Relaxed structures: Ni3B

In Ni3B, one Ni atom in 24 (next to 3 B and 10 Ni) was replaced by Fe, Co or Cu. All runs used one cell of 32 atoms, in which the atoms and the lattice relaxed.

Ni3B (P1), relaxed in PBEsol:
32
Lattice="-4.1708 4.1711 2.068 4.1708 4.171 2.0684 -0.0004 0.0003 -8.2734" pbc="T T T"
Ni -0.155 1.164 -7.284
Ni -0.866 3.433 -6.228
Ni 1.546 2.393 -6.124
B -0.225 1.758 -5.218
B 2.413 3.947 -5.124
B -2.414 4.396 -5.124
Ni -1.778 2.625 -4.218
Ni 1.777 5.717 -4.218
Ni 0.738 3.306 -4.114
Ni -0.739 5.037 -4.115
Ni -0.155 1.164 -3.147
Ni 3.007 4.017 -3.058
Ni -3.007 4.326 -3.058
Ni 0.154 7.179 -3.148
Ni -0.866 3.432 -2.091
Ni 0.865 4.909 -2.091
Ni 1.546 2.393 -1.987
Ni -1.546 5.949 -1.987
B -0.224 1.758 -1.081
B 0.225 6.585 -1.082
B 2.413 3.947 -0.987
B -2.414 4.396 -0.987
Ni -1.778 2.625 -0.081
Ni 1.778 5.717 -0.081
Ni 0.738 3.306 0.023
Ni -0.739 5.036 0.022
Ni 0.154 7.179 0.989
Ni 3.007 4.017 1.079
Ni -3.007 4.326 1.078
Ni 0.865 4.909 2.046
Ni -1.546 5.949 2.149
B 0.225 6.585 3.055

Ni3B (P1), relaxed in r2SCAN:
32
Lattice="-4.1767 4.1771 2.0741 4.1767 4.1769 2.0745 -0.0004 0.0003 -8.2979" pbc="T T T"
Ni -0.148 1.167 -7.302
Ni -0.863 3.434 -6.247
Ni 1.554 2.401 -6.136
B -0.215 1.762 -5.23
B 2.414 3.962 -5.142
B -2.415 4.392 -5.143
Ni -1.777 2.623 -4.236
Ni 1.776 5.731 -4.236
Ni 0.742 3.315 -4.126
Ni -0.743 5.04 -4.127
Ni -0.147 1.167 -3.153
Ni 0.147 7.188 -3.154
Ni 3.01 4.03 -3.07
Ni -3.01 4.325 -3.071
Ni -0.863 3.434 -2.098
Ni 0.862 4.92 -2.097
Ni 1.554 2.401 -1.987
Ni -1.554 5.954 -1.988
B -0.215 1.762 -1.081
B 0.215 6.592 -1.082
B 2.415 3.962 -0.993
B -2.415 4.392 -0.994
Ni -1.777 2.623 -0.087
Ni 1.776 5.731 -0.087
Ni 0.743 3.315 0.023
Ni -0.743 5.039 0.022
Ni 0.147 7.187 0.995
Ni 3.01 4.03 1.079
Ni -3.01 4.325 1.078
Ni 0.862 4.919 2.052
Ni -1.554 5.953 2.161
B 0.215 6.592 3.067

Fe substituting for Ni (next to 3 B and 10 Ni) in Ni3B (P1), 1 in 24, spin-polarized, relaxed in PBEsol:
32
Lattice="-4.1981 4.1588 2.073 4.1948 4.1563 2.0719 0.0012 -0.0075 -8.2748" pbc="T T T"
Ni -0.17 1.15 -7.278
Ni -0.868 3.426 -6.222
Ni 1.546 2.369 -6.133
B -0.229 1.748 -5.219
B 2.428 3.906 -5.115
B -2.433 4.395 -5.114
Ni -1.792 2.613 -4.219
Ni 1.786 5.691 -4.216
Ni 0.741 3.286 -4.119
Ni -0.745 5.014 -4.113
Ni -0.192 1.151 -3.154
Ni 3.023 3.993 -3.05
Ni 0.162 7.151 -3.144
Ni -3.035 4.299 -3.043
Ni -0.866 3.421 -2.096
Ni 0.891 4.882 -2.072
Ni 1.535 2.356 -2.004
Ni -1.554 5.927 -1.997
B -0.222 1.749 -1.077
B 0.196 6.569 -1.093
B 2.434 3.87 -0.992
B -2.425 4.397 -0.979
Ni -1.775 2.629 -0.07
Fe 1.786 5.728 -0.055
Ni 0.748 3.294 0.016
Ni -0.735 5.033 0.024
Ni 0.189 7.157 1.025
Ni 3.017 4.015 1.077
Ni -3.033 4.305 1.097
Ni 0.886 4.898 2.035
Ni -1.546 5.938 2.145
B 0.219 6.558 3.076

Fe substituting for Ni (next to 3 B and 10 Ni) in Ni3B (P1), 1 in 24, spin-polarized, relaxed in r2SCAN (doubtful):
32
Lattice="-4.2254 4.1711 2.0784 4.2118 4.157 2.0797 -0.0013 -0.0095 -8.2973" pbc="T T T"
Ni -0.179 1.151 -7.294
Ni -0.871 3.436 -6.241
Ni 1.546 2.366 -6.148
B -0.239 1.752 -5.228
B 2.431 3.905 -5.127
B -2.456 4.413 -5.128
Ni -1.805 2.632 -4.237
Ni 1.785 5.704 -4.224
Ni 0.736 3.29 -4.132
Ni -0.76 5.023 -4.125
Ni -0.211 1.146 -3.168
Ni 3.024 3.996 -3.056
Ni -3.066 4.308 -3.055
Ni 0.152 7.162 -3.148
Ni -0.866 3.432 -2.103
Ni 0.901 4.896 -2.054
Ni 1.525 2.337 -2.014
Ni -1.579 5.939 -2.006
B -0.209 1.751 -1.067
B 0.147 6.597 -1.11
B 2.463 3.804 -1.004
B -2.447 4.413 -0.985
Ni -1.775 2.643 -0.07
Ni 0.754 3.303 0.014
Ni -0.746 5.042 0.016
Fe 1.789 5.734 -0.044
Ni 0.192 7.168 1.034
Ni 3.03 4.021 1.079
Ni -3.053 4.309 1.107
Ni 0.886 4.904 2.049
Ni -1.554 5.956 2.151
B 0.215 6.567 3.09

Co substituting for Ni (next to 3 B and 10 Ni) in Ni3B (P1), 1 in 24, spin-polarized, relaxed in PBEsol (doubtful: the cells may differ in a second way, such as a distortion that only some of them made, so their differences needn't come from the stated change):
32
Lattice="-4.1618 4.1598 2.0792 4.1598 4.16 2.0747 0.0045 0.004 -8.316" pbc="T T T"
Ni -0.001 1.178 -7.278
Ni -0.796 3.368 -6.268
Ni 1.668 2.49 -6.118
B -0.003 1.763 -5.202
B 2.402 4.15 -5.195
B -2.398 4.166 -5.198
Ni -1.674 2.49 -4.278
Ni 1.673 5.825 -4.288
Ni 0.801 3.362 -4.125
Ni -0.794 4.962 -4.125
Ni 0.003 1.18 -3.122
Ni -2.98 4.167 -3.118
Ni 2.987 4.155 -3.124
Ni 0.007 7.144 -3.126
Ni -0.8 3.361 -2.116
Ni 0.8 4.957 -2.119
Ni 1.669 2.496 -1.957
Ni -1.661 5.835 -1.957
B -0.006 1.761 -1.045
B -2.399 4.159 -1.046
B 2.392 4.181 -1.035
B 0.024 6.555 -1.037
Ni -1.672 2.492 -0.121
Co 1.684 5.844 -0.127
Ni 0.797 3.361 0.035
Ni -0.8 4.962 0.035
Ni -2.987 4.161 1.036
Ni 2.978 4.162 1.044
Ni -0.002 7.143 1.042
Ni 0.804 4.965 2.024
Ni -1.672 5.827 2.198
B -0.004 6.556 3.118

Co substituting for Ni (next to 3 B and 10 Ni) in Ni3B (P1), 1 in 24, spin-polarized, relaxed in r2SCAN (doubtful):
32
Lattice="-4.1751 4.178 2.0865 4.1652 4.1661 2.0904 -0.0039 -0.0032 -8.3473" pbc="T T T"
Ni -0.01 1.177 -7.307
Ni -0.808 3.376 -6.282
Ni 1.664 2.49 -6.133
B -0.015 1.766 -5.219
B -2.415 4.181 -5.214
B 2.397 4.155 -5.209
Ni -1.692 2.495 -4.293
Ni 1.666 5.837 -4.295
Ni 0.79 3.367 -4.138
Ni -0.809 4.974 -4.137
Ni -0.007 1.176 -3.139
Ni -3.001 4.183 -3.137
Ni 2.98 4.162 -3.127
Ni -0.007 7.161 -3.131
Ni -0.813 3.367 -2.122
Ni 0.787 4.961 -2.111
Ni 1.663 2.482 -1.962
Ni -1.684 5.849 -1.963
B -0.011 6.582 -1.051
B -0.01 1.763 -1.047
B 2.401 4.149 -1.048
B -2.411 4.183 -1.044
Ni -1.675 2.511 -0.11
Co 1.677 5.844 -0.106
Ni 0.797 3.367 0.036
Ni -0.801 4.979 0.034
Ni -2.996 4.183 1.044
Ni 2.984 4.167 1.047
Ni 0.006 7.161 1.045
Ni 0.804 4.976 2.043
Ni -1.675 5.854 2.214
B -0.002 6.576 3.134

Cu substituting for Ni (next to 3 B and 10 Ni) in Ni3B (P1), 1 in 24, relaxed in PBEsol:
32
Lattice="-4.1816 4.1802 2.0642 4.1801 4.1728 2.076 -0.0118 -0.0046 -8.271" pbc="T T T"
Ni -0.178 1.159 -7.279
Ni -0.881 3.44 -6.225
Ni 1.529 2.388 -6.127
B -0.258 1.758 -5.211
B 2.405 3.935 -5.116
B -2.432 4.424 -5.12
Ni -1.804 2.651 -4.211
Ni 1.778 5.715 -4.196
Ni 0.719 3.3 -4.112
Ni -0.751 5.048 -4.114
Ni -0.19 1.154 -3.15
Ni 0.153 7.19 -3.15
Ni -3.033 4.348 -3.059
Ni 3.002 4.006 -3.044
Ni -0.876 3.445 -2.086
Ni 0.874 4.914 -2.068
Ni 1.522 2.37 -2.001
Ni -1.558 5.962 -2
B -0.22 1.762 -1.067
B 0.194 6.612 -1.11
B 2.442 3.855 -0.99
B -2.428 4.424 -0.986
Ni -1.779 2.645 -0.066
Ni 0.737 3.303 0.02
Ni -0.739 5.05 0.012
Cu 1.778 5.7 -0.045
Ni 0.18 7.191 0.976
Ni 3.025 4.008 1.085
Ni -3.013 4.343 1.087
Ni 0.869 4.906 2.072
Ni -1.531 5.973 2.138
B 0.251 6.596 3.052

Cu substituting for Ni (next to 3 B and 10 Ni) in Ni3B (P1), 1 in 24, relaxed in r2SCAN:
32
Lattice="-4.1884 4.1884 2.0696 4.1855 4.1795 2.0818 -0.0121 -0.0046 -8.2937" pbc="T T T"
Ni -0.176 1.162 -7.297
Ni -0.88 3.445 -6.241
Ni 1.532 2.394 -6.14
B -0.256 1.763 -5.223
B 2.405 3.945 -5.133
B -2.435 4.43 -5.137
Ni -1.806 2.655 -4.226
Ni 1.778 5.728 -4.21
Ni 0.721 3.309 -4.124
Ni -0.755 5.055 -4.126
Ni -0.188 1.156 -3.159
Ni 0.148 7.203 -3.157
Ni 3.004 4.015 -3.055
Ni -3.039 4.353 -3.071
Ni -0.876 3.45 -2.092
Ni 0.872 4.925 -2.071
Ni 1.524 2.374 -2.003
Ni -1.565 5.971 -2.002
B -0.219 1.767 -1.068
B 0.188 6.623 -1.113
B 2.444 3.86 -0.996
B -2.431 4.429 -0.992
Ni -1.779 2.649 -0.068
Ni 0.741 3.312 0.019
Ni -0.741 5.058 0.012
Cu 1.78 5.711 -0.046
Ni 0.178 7.203 0.981
Ni 3.028 4.017 1.086
Ni -3.018 4.348 1.088
Ni 0.868 4.917 2.079
Ni -1.536 5.982 2.147
B 0.247 6.606 3.063
